Relaxed structures: GaSb/In0.8125Ga0.1875As0.9375Sb0.0625 on GaSb(001)

Each layer is strained to the substrate's lattice, and an alloy is one quasirandom cell.

A superlattice of the two layers (As23Ga28In20Sb25), relaxed in r2SCAN:
96
Lattice="8.6394 0 0 0 8.6394 0 0 0 36.1854" pbc="T T T"
Ga 4.323 0 0.805
Ga 8.636 0 0.761
Ga 4.32 4.32 0.807
Ga 8.637 4.32 0.787
Sb 2.149 0 2.305
Sb 6.49 0 2.311
Sb 2.154 4.32 2.317
Sb 6.484 4.32 2.319
Ga 2.153 2.158 3.833
Ga 6.482 2.159 3.836
Ga 2.153 6.481 3.833
Ga 6.482 6.481 3.836
Sb 4.317 2.158 5.357
Sb 8.638 2.159 5.366
Sb 4.317 6.481 5.357
Sb 8.638 6.48 5.366
Ga 4.318 0 6.886
Ga 8.638 0 6.89
Ga 4.318 4.32 6.886
Ga 8.638 4.32 6.89
Sb 2.159 0 8.41
Sb 6.477 0 8.41
Sb 2.158 4.32 8.415
Sb 6.478 4.32 8.415
Ga 2.156 2.157 9.938
Ga 6.478 2.157 9.939
Ga 2.156 6.483 9.938
Ga 6.478 6.483 9.939
Sb 4.317 2.158 11.459
Sb 8.638 2.152 11.467
Sb 4.317 6.482 11.459
Sb 8.638 6.488 11.467
Ga 0 0 13.014
Ga 4.317 0 12.987
Ga -0.001 4.32 12.979
Ga 4.317 4.32 12.978
Sb 2.176 0 14.535
Sb 6.46 0 14.529
Sb 2.157 4.32 14.499
Sb 6.479 4.32 14.494
Ga 2.176 2.177 16.048
Ga 6.458 2.176 16.04
Ga 2.176 6.462 16.048
Ga 6.458 6.463 16.04
Sb 8.633 2.157 17.528
Sb 8.633 6.482 17.528
Sb 4.322 2.245 17.591
Sb 4.322 6.395 17.591
In 4.319 0 19.238
Ga 4.326 4.32 19.218
In 8.634 0 19.283
In 8.627 4.32 19.27
As 2.282 4.32 20.63
As 6.351 4.32 20.678
As 2.18 0 20.764
As 6.453 0 20.773
In 2.225 2.203 22.215
In 2.225 6.437 22.215
In 6.406 2.18 22.253
In 6.406 6.459 22.253
As 0.014 2.192 23.643
As 0.014 6.447 23.643
As 4.295 2.176 23.858
As 4.295 6.464 23.858
In 0.097 0 25.109
Ga 4.236 0 25.15
In 0.004 4.32 25.186
Ga 4.312 4.32 25.212
As 2.268 0 26.63
Sb 6.391 0 26.637
As 2.256 4.32 26.598
As 6.383 4.32 26.594
In 2.225 2.185 28.146
In 2.225 6.455 28.146
In 6.428 2.272 28.232
In 6.428 6.368 28.232
As 0.027 2.179 29.621
As 0.027 6.461 29.621
As 4.302 2.275 29.788
As 4.302 6.365 29.788
In 0.002 0 31.119
In 4.322 0 31.173
In 0.028 4.32 31.156
Ga 4.303 4.32 31.198
As 2.258 4.32 32.606
As 6.393 4.32 32.562
As 2.148 0 32.655
As 6.495 0 32.651
In 2.176 2.174 34.142
In 6.463 2.184 34.127
In 2.176 6.465 34.142
In 6.463 6.456 34.127
As 8.635 2.179 35.646
As 8.635 6.46 35.646
As 4.324 2.16 35.682
As 4.324 6.479 35.682
